Relaxed crystal structures

ScBeAs (P63/mmc), relaxed in r2SCAN:
{"group": "P6_3/mmc", "cell": {"a": 3.723, "c": 7.531}, "sites": [["Sc", "2a", 0, 0, 0], ["Be", "2c", "1/3", "2/3", 0.25], ["As", "2d", "1/3", "2/3", 0.75]]}

HfBeAs (P63/mmc), relaxed in r2SCAN:
{"group": "P6_3/mmc", "cell": {"a": 3.756, "c": 7.219}, "sites": [["Hf", "2a", 0, 0, 0], ["Be", "2c", "1/3", "2/3", 0.25], ["As", "2d", "1/3", "2/3", 0.75]]}

HfBeAs (P4/nmm), relaxed in r2SCAN:
{"group": "P4/nmm", "origin": 2, "cell": {"a": 3.658, "c": 6.884}, "sites": [["Hf", "2c", 0.25, 0.25, 0.3389], ["Be", "2a", 0.75, 0.25, 0], ["As", "2c", 0.25, 0.25, 0.7396]]}

NbAlAs (P4/nmm), relaxed in r2SCAN:
{"group": "P4/nmm", "origin": 2, "cell": {"a": 3.607, "c": 8.029}, "sites": [["Nb", "2c", 0.25, 0.25, 0.2715], ["Al", "2a", 0.75, 0.25, 0], ["As", "2c", 0.25, 0.25, 0.6264]]}
